Relaxed structures from a DFT study of interstitial H in amorphous In-Ga oxide (In:Ga = 2:1)

They can include metastable forms and reference structures, such as a clean host or a free molecule. Learned potentials proposed many of the starting structures, and made any amorphous part.

A periodic cell (Ga24HIn48O108, charge +1), relaxed in r2SCAN:
181
Lattice="13.2072 0 0 0 13.2072 0 0 0 13.2072" pbc="T T T"
O 4.354 11.944 0.034
O 12.918 0.784 0.055
O 10.965 8.482 0.063
Ga 1.504 0.333 0.3
O 4.848 7.703 0.267
O 9.724 11.421 0.283
O 12.934 3.764 0.422
In 5.463 5.693 0.39
O 0.77 8.986 0.41
In 1.69 5.098 0.537
O 3.816 4.235 0.666
Ga 11.417 4.755 0.826
In 11.22 12.823 0.88
O 6.568 9.881 0.961
O 9.951 1.235 1.078
In 7.855 11.507 1.181
In 7.121 2.821 1.413
O 12.057 6.417 1.389
O 1.761 11.982 1.438
O 2.349 6.883 1.532
Ga 3.522 11.287 1.469
O 5.291 1.768 1.736
O 6.817 4.845 1.688
In 0.101 10.542 1.685
O 8.746 7.464 1.819
O 3.52 9.491 1.827
O 1.774 1.405 1.945
In 13.148 2.686 2.329
In 3.42 2.925 2.279
In 5.518 8.832 2.297
O 1.5 4.115 2.414
O 11.19 3.877 2.491
O 11.939 11.754 2.517
O 7.22 12.83 2.687
Ga 9.321 8.877 2.876
O 8.851 10.583 2.859
O 11.963 1.237 3.094
In 10.016 1.964 3.084
In 7.747 6.131 3.093
Ga 11.546 6.754 3.071
O 5.742 6.967 3.082
O 3.963 12.185 3.068
Ga 2.353 0.101 3.197
O 8.113 2.739 3.21
In 2.398 8.259 3.215
O 0.669 9.337 3.238
O 11.089 8.522 3.269
In 5.584 0.599 3.494
O 3.54 1.41 3.931
O 3.703 4.164 3.985
O 6.137 9.902 4.026
O 10.062 5.956 4.074
In 1.486 5.208 4.206
O 12.774 6.166 4.304
In 8.174 11.912 4.322
O 8.432 8.088 4.428
O 1.07 12.792 4.387
In 12.054 12.786 4.366
O 9.758 0.094 4.48
In 4.835 5.856 4.583
O 2.89 6.752 4.585
O 0.054 3.451 4.702
In 12.515 9.221 4.746
O 3.267 9.558 4.743
In 11.39 4.426 4.896
O 7.016 5.259 4.905
O 5.965 2.111 5.011
In 4.678 11.11 4.963
O 9.974 2.917 5.257
In 7.802 3.212 5.272
O 11.65 10.965 5.334
O 6.313 12.658 5.254
Ga 9.805 7.268 5.404
Ga 7.064 9.064 5.387
In 3.997 2.799 5.591
O 0.832 8.328 5.945
O 8.273 10.433 5.964
O 11.246 8.139 6.077
In 1.795 0.167 6.204
O 3.674 12.56 6.176
O 12.054 0.534 6.309
O 6.329 7.642 6.309
Ga 2.494 9.012 6.277
In 9.971 0.901 6.434
O 2.147 2.197 6.433
Ga 0.733 3.332 6.415
O 1.327 5.114 6.426
O 4.469 4.849 6.469
Ga 6.214 0.874 6.554
Ga 7.239 5.979 6.752
O 7.966 1.522 6.853
O 8.995 6.513 6.851
O 5.502 10.315 6.852
In 10.464 10.495 6.931
O 11.668 5.308 7.011
In 12.93 7 7.057
O 7.506 4.091 7.238
O 4.935 2.087 7.422
In 2.892 5.978 7.455
O 3.556 7.986 7.492
O 2.127 10.404 7.471
O 9.442 12.217 7.664
O 12.883 2.927 7.838
In 7.404 11.354 7.782
In 4.037 11.519 7.944
H 8.695 8.932 7.954
O 0.985 12.898 8.035
O 12.208 10.167 8.066
O 5.987 12.871 8.054
In 5.546 8.464 8.246
O 9.659 8.959 8.174
In 5.45 4.115 8.272
Ga 0.549 11.134 8.251
In 12.49 0.955 8.36
O 10.329 1.632 8.455
O 6.424 6.109 8.464
Ga 11.872 4.268 8.556
In 10.03 6.721 8.616
O 1.335 7.083 8.587
In 8.517 2.807 8.695
O 7.297 9.466 8.703
O 11.937 7.425 8.981
O 3.797 5.21 9.131
O 10.162 4.559 9.264
In 5.048 1.117 9.381
In 2.468 8.825 9.397
O 4.197 9.966 9.374
O 6.462 2.739 9.54
O 3.433 12.696 9.611
Ga 12.095 9.193 9.712
O 11.966 12.651 9.699
O 0.841 10.132 9.787
In 9.864 13.096 9.794
O 12.832 4.738 10.053
O 8.313 11.722 10.093
In 8.742 9.495 10.203
O 3.62 2.399 10.262
O 8.971 7.212 10.324
O 5.462 7.636 10.39
O 0.227 1.603 10.462
In 7.114 6.215 10.473
In 0.515 6.569 10.474
In 2.227 0.887 10.627
O 8.581 1.582 10.624
Ga 4.105 6.333 10.552
O 10.731 10.049 10.661
O 8.067 4.363 10.765
O 2.615 7.315 11.029
O 5.576 13.144 11.011
Ga 9.88 4.429 11.191
In 4.219 11.271 11.161
Ga 7.185 2.751 11.348
O 12.932 8.425 11.251
O 6.162 10.512 11.327
Ga 12.557 0.126 11.418
Ga 7.092 12.13 11.395
In 13.163 3.346 11.597
O 4.905 5.073 11.61
O 10.927 3.034 11.736
O 1.126 12.523 11.673
O 10.69 0.23 11.808
Ga 3.828 3.424 11.9
O 1.999 3.975 11.944
O 2.807 9.924 11.931
In 0.772 10.399 11.862
O 8.536 9.204 12.237
O 5.594 2.603 12.335
In 6.379 8.761 12.381
Ga 9.734 1.719 12.462
O 0.376 6.228 12.52
O 7.186 6.716 12.542
Ga 10.616 10.158 12.543
O 2.965 1.159 12.66
O 10.261 5.464 12.703
O 8.246 2.785 12.926
In 9.21 7.304 12.943
O 12.301 11.077 12.945
In 5.153 0.65 13.041
O 7.218 12.962 13.015
Ga 12.641 7.701 13.142
In 2.81 8.228 13.178

A periodic cell (Ga24HIn48O108, charge +1), relaxed in HSE06:
181
Lattice="13.2072 0 0 0 13.2072 0 0 0 13.2072" pbc="T T T"
O 10.962 8.453 0.044
O 4.365 11.94 0.049
O 12.9 0.751 0.087
O 4.852 7.706 0.248
Ga 1.486 0.308 0.314
O 9.718 11.391 0.303
O 12.947 3.763 0.404
In 5.461 5.702 0.371
O 0.765 8.985 0.408
In 1.711 5.104 0.544
O 3.836 4.235 0.681
Ga 11.434 4.761 0.81
In 11.213 12.77 0.878
O 6.603 9.838 0.988
O 10.018 1.224 1.145
In 7.846 11.491 1.193
In 7.119 2.83 1.407
O 12.061 6.418 1.383
O 1.753 11.96 1.435
O 2.354 6.899 1.5
Ga 3.516 11.288 1.474
O 6.832 4.855 1.647
O 5.305 1.764 1.725
In 0.102 10.529 1.691
O 8.747 7.455 1.837
O 3.532 9.489 1.837
O 1.772 1.392 1.951
In 13.144 2.677 2.3
In 3.418 2.913 2.267
In 5.511 8.831 2.312
O 1.497 4.105 2.41
O 11.208 3.872 2.462
O 11.974 11.773 2.524
O 7.199 12.803 2.693
Ga 9.322 8.871 2.896
O 8.831 10.57 2.877
In 10.041 1.98 3.119
In 7.727 6.131 3.083
Ga 11.549 6.744 3.066
O 5.736 6.963 3.083
O 3.946 12.179 3.076
Ga 2.351 0.103 3.213
O 11.991 1.285 3.187
O 8.127 2.746 3.186
In 2.386 8.259 3.202
O 0.654 9.32 3.241
O 11.088 8.509 3.273
In 5.574 0.59 3.482
O 3.551 1.407 3.917
O 3.712 4.136 3.97
O 10.08 5.943 4.074
O 6.106 9.868 4.053
In 1.467 5.193 4.205
O 12.781 6.155 4.284
In 8.168 11.924 4.32
O 8.45 8.083 4.446
O 1.078 12.804 4.413
In 12.063 12.784 4.375
O 9.747 0.094 4.481
In 4.812 5.824 4.544
O 2.881 6.728 4.52
O 0.063 3.477 4.739
O 3.253 9.553 4.742
In 12.506 9.208 4.753
In 11.403 4.427 4.911
O 7.01 5.275 4.894
O 5.963 2.108 4.991
In 4.666 11.099 4.979
O 9.968 2.93 5.236
In 7.793 3.211 5.239
O 6.284 12.658 5.241
O 11.639 10.951 5.332
Ga 9.821 7.245 5.405
Ga 7.092 9.066 5.389
In 3.997 2.794 5.577
O 0.828 8.331 5.956
O 8.249 10.468 5.957
O 11.272 8.096 6.066
In 1.803 0.176 6.221
O 3.653 12.537 6.193
O 12.018 0.505 6.316
Ga 2.49 9.013 6.278
In 9.957 0.904 6.419
O 2.149 2.2 6.415
Ga 0.747 3.35 6.444
O 4.465 4.858 6.445
O 1.361 5.119 6.43
O 6.397 7.679 6.381
Ga 6.196 0.873 6.538
O 7.952 1.506 6.816
Ga 7.257 5.977 6.754
O 9.025 6.476 6.85
O 5.472 10.34 6.88
O 11.716 5.286 7.008
In 10.47 10.556 6.953
In 12.935 6.999 7.063
O 7.519 4.067 7.193
O 4.927 2.087 7.405
In 2.905 5.988 7.457
O 3.562 7.988 7.483
O 2.13 10.39 7.486
O 9.415 12.236 7.671
In 7.395 11.378 7.772
O 12.901 2.921 7.864
H 8.689 8.976 7.931
In 4.03 11.529 7.966
O 0.951 12.892 8.021
O 9.651 8.989 8.13
O 12.199 10.203 8.087
O 5.981 12.887 8.052
In 5.444 4.119 8.239
In 5.549 8.516 8.25
In 12.46 0.954 8.339
Ga 0.562 11.124 8.252
O 10.32 1.662 8.407
O 6.452 6.036 8.462
In 8.466 2.763 8.631
Ga 11.884 4.274 8.57
In 10.031 6.74 8.613
O 1.338 7.09 8.589
O 7.297 9.52 8.714
O 11.931 7.441 8.96
O 3.798 5.207 9.116
O 10.194 4.611 9.293
In 5.044 1.128 9.386
In 2.462 8.827 9.377
O 4.176 9.972 9.389
O 6.421 2.774 9.525
O 3.426 12.694 9.629
Ga 12.097 9.191 9.71
O 11.909 12.729 9.721
O 0.839 10.125 9.791
In 9.824 13.163 9.812
O 12.877 4.752 10.045
O 8.332 11.733 10.129
In 8.75 9.507 10.191
O 3.607 2.375 10.281
O 8.943 7.246 10.273
O 5.477 7.622 10.332
O 0.242 1.622 10.505
O 8.538 1.613 10.484
In 7.127 6.217 10.454
Ga 4.117 6.342 10.524
In 0.539 6.582 10.479
In 2.222 0.871 10.659
O 10.733 10.026 10.665
O 8.061 4.377 10.819
O 2.636 7.336 11.007
O 5.574 13.136 11.004
Ga 9.877 4.429 11.185
O 12.938 8.415 11.243
In 4.212 11.265 11.179
Ga 7.198 2.74 11.319
O 6.143 10.497 11.349
Ga 12.535 0.17 11.428
Ga 7.078 12.11 11.399
In 0 3.382 11.586
O 4.889 5.091 11.611
O 1.078 12.518 11.668
O 10.659 0.268 11.839
O 10.934 3.057 11.767
Ga 3.85 3.439 11.884
In 0.756 10.4 11.865
O 2.028 3.982 11.966
O 2.789 9.951 11.965
O 8.553 9.191 12.223
O 5.6 2.592 12.311
In 6.401 8.763 12.399
O 0.394 6.226 12.516
O 7.188 6.734 12.521
Ga 10.597 10.128 12.544
Ga 9.817 1.758 12.576
O 2.95 1.108 12.673
O 10.247 5.463 12.708
O 8.235 2.672 12.917
In 5.157 0.644 13.031
In 9.203 7.296 12.964
O 12.285 11.039 12.965
O 7.191 12.919 13.024
Ga 12.65 7.695 13.138
In 2.819 8.242 13.168

A periodic cell (Ga24HIn48O108, charge -1), relaxed in r2SCAN:
181
Lattice="13.2072 0 0 0 13.2072 0 0 0 13.2072" pbc="T T T"
O 4.412 11.978 0.018
O 12.951 0.761 0.093
Ga 12.653 7.644 0.102
Ga 1.57 0.362 0.234
O 0.743 8.981 0.241
O 4.816 7.698 0.311
O 12.988 3.795 0.417
In 5.436 5.668 0.372
O 9.822 11.426 0.431
In 1.714 5.129 0.504
O 3.809 4.333 0.693
Ga 11.426 4.714 0.825
O 10.007 1.235 1.034
O 6.518 9.889 0.985
In 11.318 12.849 1.039
In 7.863 11.488 1.187
In 7.182 2.786 1.429
O 12.047 6.387 1.438
Ga 3.575 11.294 1.437
O 1.828 12.027 1.401
O 2.226 6.935 1.517
In 0.237 10.579 1.556
O 5.336 1.772 1.685
O 6.789 4.782 1.683
O 8.713 7.405 1.822
O 3.471 9.506 1.846
O 1.861 1.455 1.888
In 3.489 2.996 2.269
In 5.46 8.755 2.26
In 0.001 2.685 2.362
O 1.534 4.142 2.406
O 11.223 3.84 2.48
O 12.062 11.654 2.596
O 7.332 12.864 2.707
Ga 9.17 8.813 2.922
O 8.768 10.531 2.888
O 11.997 1.149 2.99
O 0.477 9.188 3.044
O 4.016 12.221 3.031
In 10.072 1.96 3.079
In 7.694 6.067 3.083
Ga 11.53 6.735 3.126
O 5.711 6.896 3.062
Ga 2.418 0.175 3.183
O 8.196 2.777 3.207
O 10.954 8.469 3.244
In 2.314 8.33 3.28
In 5.644 0.587 3.454
O 3.645 1.449 3.879
O 3.74 4.194 4.013
O 5.986 9.765 4.04
O 10.063 5.936 4.13
In 1.547 5.238 4.183
O 12.794 6.146 4.308
In 8.251 11.905 4.36
In 12.159 12.787 4.417
O 1.121 12.969 4.358
O 9.807 0.13 4.475
O 8.297 8.041 4.463
O 0.047 3.386 4.632
O 2.915 6.815 4.561
In 12.309 9.404 4.558
In 4.848 5.907 4.67
O 2.904 9.874 4.672
In 11.438 4.433 4.95
O 7.041 5.214 4.925
In 4.617 11.078 4.909
O 6.042 2.089 4.99
O 6.309 12.616 5.221
O 10.043 2.891 5.275
In 7.87 3.189 5.282
O 11.359 11.027 5.291
Ga 9.694 7.259 5.422
Ga 6.911 9.073 5.504
In 4.035 2.777 5.58
O 0.608 8.518 5.772
O 8.279 10.385 5.965
O 11.073 8.272 6.058
Ga 1.852 9.808 6.17
In 1.726 0.034 6.343
Ga 0.787 3.24 6.322
O 1.466 4.975 6.317
O 6.218 7.519 6.329
O 3.645 12.4 6.251
O 12.178 0.533 6.372
O 2.183 2.095 6.358
Ga 6.293 0.836 6.515
In 10.064 0.84 6.452
O 4.511 4.822 6.509
O 0.939 11.31 6.691
O 8.046 1.46 6.848
Ga 7.202 5.914 6.801
O 5.602 10.174 6.754
O 11.711 5.409 6.909
O 8.934 6.528 6.903
In 12.809 7.219 7.019
In 10.463 10.283 7.009
O 7.548 4.033 7.245
O 4.994 2.006 7.379
H 2.82 9.436 7.355
In 2.849 5.842 7.554
O 12.852 3.061 7.74
O 9.552 12.14 7.68
In 7.545 11.3 7.812
In 4.301 11.489 7.954
O 6.097 12.803 8.019
O 12.259 10.11 8.169
In 5.449 4.053 8.302
O 1.164 0.114 8.408
In 12.525 1.153 8.448
O 1.264 7.108 8.403
In 5.652 8.421 8.363
O 10.371 1.554 8.484
Ga 11.939 4.471 8.501
O 3.869 7.422 8.455
Ga 0.282 11.493 8.473
O 6.479 5.998 8.575
O 9.951 8.94 8.602
In 8.573 2.774 8.714
In 9.869 6.763 8.705
O 7.355 9.451 8.715
O 11.879 7.206 9.01
O 10.208 4.558 9.249
O 3.714 4.911 9.214
In 5.082 1.077 9.347
In 2.477 8.814 9.301
O 4.279 9.974 9.337
O 6.505 2.672 9.512
Ga 11.68 9.103 9.607
O 1.416 10.563 9.595
O 12.125 12.563 9.593
O 3.604 12.657 9.585
In 9.95 12.962 9.754
O 12.941 4.763 10.008
O 3.571 2.327 10.126
O 8.3 11.727 10.073
Ga 4.114 6.428 10.297
In 8.704 9.493 10.264
In 2.152 0.788 10.36
In 0.471 6.683 10.389
O 0.137 1.641 10.518
O 8.963 7.083 10.53
O 5.598 7.666 10.537
O 8.624 1.533 10.625
In 7.064 6.1 10.625
O 8.105 4.277 10.759
O 13.031 8.67 10.847
O 10.668 10.214 10.779
O 5.672 0.018 11.015
O 2.595 7.329 10.979
Ga 9.908 4.434 11.182
In 4.227 11.257 11.15
Ga 7.195 2.674 11.332
O 6.177 10.535 11.345
Ga 7.113 12.145 11.409
Ga 12.589 0.113 11.47
O 4.896 5.163 11.512
In 13.191 3.408 11.582
Ga 3.825 3.492 11.623
In 0.789 10.4 11.631
O 1.128 12.54 11.622
O 10.739 0.189 11.704
O 10.943 3.038 11.755
O 2.033 4.014 11.915
O 2.829 9.978 12.013
O 5.536 2.667 12.225
O 8.479 9.194 12.297
Ga 9.756 1.667 12.405
O 0.31 6.283 12.441
In 6.351 8.743 12.391
O 2.961 1.126 12.502
Ga 10.711 10.223 12.615
O 10.262 5.434 12.736
O 7.178 6.658 12.667
O 8.228 2.691 12.913
In 9.207 7.293 12.925
O 12.39 11.132 12.921
In 5.098 0.72 12.973
O 7.265 12.951 13.033
In 2.788 8.221 13.142
O 11.014 8.453 13.148

A periodic cell (Ga24HIn48O108, charge -1), relaxed in HSE06:
181
Lattice="13.2072 0 0 0 13.2072 0 0 0 13.2072" pbc="T T T"
O 4.421 11.997 0.023
O 12.935 0.742 0.085
Ga 12.66 7.642 0.114
Ga 1.544 0.347 0.235
O 4.819 7.713 0.307
O 0.73 8.994 0.259
O 13.028 3.808 0.387
In 5.432 5.683 0.375
O 9.799 11.402 0.421
In 1.754 5.139 0.521
O 3.809 4.448 0.849
Ga 11.445 4.71 0.777
O 10.021 1.234 1.042
O 6.555 9.852 0.997
In 11.287 12.825 0.987
In 7.85 11.482 1.187
In 7.174 2.813 1.45
O 12.042 6.379 1.43
Ga 3.565 11.309 1.427
O 1.815 12.02 1.39
O 2.201 6.977 1.495
In 0.218 10.591 1.566
O 5.335 1.788 1.657
O 6.804 4.809 1.681
O 8.719 7.403 1.844
O 1.86 1.455 1.88
O 3.49 9.521 1.853
In 3.477 3.005 2.284
In 5.459 8.768 2.268
In 13.198 2.704 2.35
O 11.23 3.834 2.42
O 1.514 4.145 2.425
O 12.057 11.71 2.566
O 7.302 12.839 2.705
Ga 9.183 8.816 2.936
O 8.768 10.53 2.893
O 12.01 1.201 3.049
O 3.995 12.223 3.032
In 10.09 1.977 3.071
In 7.665 6.098 3.095
Ga 11.515 6.697 3.118
O 5.698 6.921 3.102
O 0.499 9.248 3.081
Ga 2.408 0.182 3.182
O 8.205 2.762 3.203
In 2.311 8.332 3.255
O 10.963 8.443 3.261
In 5.631 0.586 3.429
O 3.65 1.448 3.861
O 3.721 4.16 4.049
O 5.984 9.765 4.051
In 1.513 5.226 4.211
O 10.075 5.921 4.152
O 12.782 6.135 4.307
In 8.238 11.913 4.346
In 12.154 12.789 4.403
O 1.122 12.962 4.365
O 9.795 0.125 4.476
O 2.895 6.789 4.497
O 8.315 8.05 4.478
In 4.808 5.866 4.644
In 12.312 9.366 4.578
O 0.043 3.417 4.675
O 2.928 9.834 4.682
O 7.026 5.227 4.929
In 4.612 11.072 4.909
O 6.042 2.09 4.969
In 11.44 4.44 5.003
O 6.288 12.623 5.2
O 10.037 2.906 5.265
In 7.867 3.191 5.264
O 11.399 11.013 5.29
Ga 9.707 7.256 5.426
Ga 6.922 9.095 5.514
In 4.028 2.749 5.583
O 0.603 8.5 5.8
O 8.269 10.418 5.963
O 11.078 8.269 6.074
Ga 1.865 9.78 6.163
In 1.731 0.002 6.343
O 2.177 2.061 6.347
Ga 0.8 3.23 6.348
O 1.513 4.948 6.346
O 3.638 12.369 6.264
O 12.156 0.523 6.367
In 10.056 0.838 6.436
O 6.287 7.561 6.394
Ga 6.296 0.832 6.49
O 4.508 4.831 6.52
O 0.974 11.28 6.711
O 8.043 1.454 6.827
Ga 7.224 5.927 6.803
O 5.591 10.18 6.756
O 11.758 5.403 6.939
O 8.971 6.495 6.904
In 10.478 10.306 7.009
In 12.813 7.225 7.053
O 7.57 4.024 7.225
H 2.836 9.377 7.348
O 5.005 2.001 7.358
In 2.861 5.796 7.615
O 9.552 12.141 7.684
O 12.869 3.05 7.77
In 7.562 11.317 7.818
In 4.322 11.483 7.96
O 6.101 12.802 8.004
O 12.246 10.135 8.187
In 5.491 4.053 8.264
O 1.144 0.088 8.403
In 12.512 1.137 8.428
O 1.276 7.085 8.426
In 5.655 8.445 8.358
O 10.358 1.558 8.457
Ga 11.96 4.464 8.531
O 3.894 7.39 8.471
Ga 0.297 11.481 8.481
O 6.502 5.958 8.578
O 9.948 8.95 8.586
In 8.562 2.751 8.69
In 9.882 6.772 8.704
O 7.339 9.497 8.738
O 11.882 7.224 9.013
In 5.079 1.068 9.327
O 10.233 4.571 9.268
O 3.764 4.882 9.27
In 2.483 8.802 9.274
O 4.267 9.964 9.331
O 6.499 2.67 9.486
Ga 11.674 9.111 9.611
O 1.401 10.521 9.604
O 3.616 12.631 9.596
O 12.093 12.593 9.589
In 9.93 12.993 9.756
O 3.521 2.282 10.037
O 12.974 4.778 10.024
O 8.305 11.742 10.088
Ga 4.146 6.468 10.302
In 8.711 9.494 10.252
In 2.136 0.738 10.359
In 0.479 6.704 10.41
O 0.141 1.652 10.516
O 8.96 7.089 10.501
O 5.637 7.676 10.521
O 8.632 1.572 10.593
In 7.084 6.109 10.621
O 8.095 4.282 10.783
O 10.659 10.191 10.786
O 13.014 8.667 10.861
O 5.687 0.046 11.002
O 2.616 7.362 10.971
Ga 9.904 4.432 11.178
In 4.215 11.246 11.164
Ga 7.175 2.675 11.313
Ga 12.568 0.136 11.45
Ga 3.833 3.553 11.398
O 6.15 10.536 11.364
Ga 7.096 12.139 11.411
O 4.893 5.203 11.528
In 0.046 3.415 11.573
In 0.773 10.388 11.642
O 1.067 12.514 11.588
O 10.719 0.209 11.707
O 10.936 3.06 11.805
O 2.094 4.016 11.925
O 5.466 2.679 12.127
O 2.811 10.01 12.054
O 8.476 9.168 12.27
Ga 9.751 1.688 12.422
In 6.361 8.743 12.395
O 2.92 1.051 12.458
O 0.347 6.299 12.452
Ga 10.701 10.196 12.618
O 10.261 5.449 12.718
O 7.179 6.662 12.662
In 5.063 0.75 12.936
O 8.165 2.626 12.915
In 9.199 7.289 12.942
O 12.369 11.108 12.935
O 7.246 12.923 13.034
In 2.79 8.242 13.143
O 11.008 8.434 13.154

A periodic cell (Ga24HIn48O108, charge +1), relaxed in r2SCAN:
181
Lattice="13.2072 0 0 0 13.2072 0 0 0 13.2072" pbc="T T T"
O 12.903 0.836 0.09
Ga 12.612 7.658 0.121
Ga 1.514 0.38 0.274
O 4.796 7.691 0.279
O 12.917 3.812 0.408
In 5.424 5.682 0.379
O 0.704 8.979 0.357
O 9.797 11.416 0.411
In 1.64 5.111 0.512
O 3.784 4.233 0.653
Ga 11.365 4.739 0.832
O 6.452 9.944 0.949
In 11.266 12.87 0.996
O 9.931 1.236 1.097
In 7.859 11.485 1.164
In 7.119 2.829 1.42
Ga 3.557 11.277 1.421
O 12.032 6.391 1.454
O 2.26 6.885 1.519
O 1.808 12.039 1.462
O 5.301 1.764 1.724
O 6.778 4.845 1.691
In 0.193 10.582 1.667
O 8.753 7.435 1.809
O 3.485 9.49 1.838
O 1.768 1.422 1.938
In 13.133 2.676 2.307
In 3.408 2.917 2.26
In 5.485 8.838 2.307
O 1.476 4.119 2.398
O 11.171 3.863 2.494
O 11.989 11.705 2.576
O 7.248 12.823 2.677
Ga 9.295 8.841 2.885
O 8.801 10.534 2.864
O 11.952 1.189 3.036
O 4.001 12.161 3.048
In 10.002 1.953 3.106
In 7.716 6.126 3.089
Ga 11.519 6.726 3.141
O 5.718 6.973 3.088
Ga 2.361 0.077 3.162
O 8.11 2.766 3.213
In 2.383 8.244 3.222
O 0.642 9.302 3.205
O 11.061 8.496 3.294
In 5.595 0.572 3.472
O 3.552 1.389 3.895
O 3.695 4.146 3.971
O 6.137 9.893 4.035
O 10.046 5.942 4.143
In 1.463 5.181 4.199
In 8.197 11.886 4.32
O 12.76 6.16 4.359
O 8.394 8.049 4.423
O 1.101 12.781 4.391
In 12.08 12.786 4.399
O 9.765 0.079 4.474
In 4.814 5.842 4.574
O 2.864 6.727 4.574
O 0.034 3.42 4.685
In 12.486 9.271 4.723
O 3.292 9.539 4.721
In 11.377 4.394 4.934
O 7.002 5.26 4.91
O 5.963 2.079 4.998
In 4.687 11.11 4.957
O 9.961 2.884 5.253
In 7.789 3.2 5.276
O 6.37 12.624 5.259
Ga 9.776 7.284 5.438
Ga 7.046 9.044 5.393
O 11.63 10.98 5.396
In 3.99 2.775 5.569
O 0.786 8.346 5.919
O 8.298 10.36 6.003
O 11.192 8.208 6.115
In 1.852 0.119 6.21
Ga 2.432 9.075 6.24
O 3.789 12.634 6.163
O 12.053 0.569 6.301
O 6.279 7.635 6.322
In 9.964 0.87 6.439
O 2.143 2.177 6.4
Ga 0.72 3.296 6.402
O 1.298 5.088 6.409
Ga 6.201 0.856 6.543
O 4.451 4.849 6.459
Ga 7.212 5.971 6.757
O 7.958 1.508 6.852
O 8.909 6.68 6.925
O 5.56 10.309 6.885
O 11.612 5.299 6.969
In 12.894 6.984 7.017
In 10.514 10.4 7.022
O 7.523 4.1 7.228
O 2.121 10.605 7.232
O 4.935 2.095 7.408
In 2.854 5.99 7.414
O 3.476 8.023 7.451
In 7.44 11.389 7.737
O 9.479 12.182 7.662
O 12.853 2.956 7.829
In 4.044 11.519 7.931
H 8.053 8.872 8.09
O 12.371 10.181 8.135
O 6.004 12.869 8.057
O 1.009 13.005 8.055
In 5.457 8.431 8.228
In 5.412 4.12 8.272
Ga 0.657 11.21 8.311
In 12.477 0.981 8.363
O 10.314 1.608 8.456
Ga 11.839 4.306 8.545
O 6.406 6.1 8.474
O 1.304 7.08 8.547
O 9.961 9.04 8.557
O 7.385 9.32 8.643
In 8.507 2.788 8.686
In 9.948 6.751 8.689
O 11.912 7.277 8.981
O 3.765 5.247 9.098
O 10.121 4.559 9.27
O 4.193 9.927 9.322
In 5.039 1.131 9.367
In 2.42 8.787 9.384
O 6.452 2.756 9.525
Ga 11.76 9.158 9.582
O 3.462 12.729 9.582
O 11.978 12.675 9.717
O 1.445 10.548 9.803
In 9.864 13.07 9.807
O 12.801 4.756 10.046
O 8.246 11.7 10.017
O 3.595 2.423 10.229
In 8.784 9.549 10.296
In 0.389 6.652 10.425
O 8.924 7.203 10.432
O 5.413 7.635 10.369
O 0.203 1.63 10.472
In 7.046 6.197 10.507
In 2.206 0.899 10.582
O 8.561 1.572 10.603
Ga 4.04 6.331 10.552
O 8.036 4.37 10.802
O 10.726 10.213 10.788
O 13.037 8.673 10.887
O 2.573 7.347 11.029
O 5.567 13.173 11
In 4.141 11.266 11.126
Ga 9.848 4.425 11.205
O 6.104 10.493 11.24
Ga 7.171 2.743 11.338
Ga 12.539 0.162 11.448
Ga 7.036 12.109 11.352
In 13.137 3.378 11.58
O 4.869 5.075 11.59
O 1.133 12.599 11.723
O 10.666 0.217 11.82
O 10.899 3.037 11.765
In 0.758 10.422 11.757
Ga 3.781 3.398 11.905
O 1.967 4.028 11.923
O 2.806 10.007 12.123
O 5.579 2.621 12.318
O 8.426 9.23 12.292
In 6.298 8.777 12.382
Ga 9.719 1.698 12.479
O 0.294 6.312 12.472
O 2.966 1.254 12.635
O 7.122 6.724 12.564
Ga 10.736 10.234 12.63
O 10.222 5.467 12.726
O 8.222 2.747 12.924
In 9.159 7.319 12.903
In 5.168 0.671 13.021
O 12.385 11.146 12.988
O 7.241 12.913 12.973
In 2.763 8.23 13.182
O 10.973 8.461 13.162
O 4.344 11.997 13.201
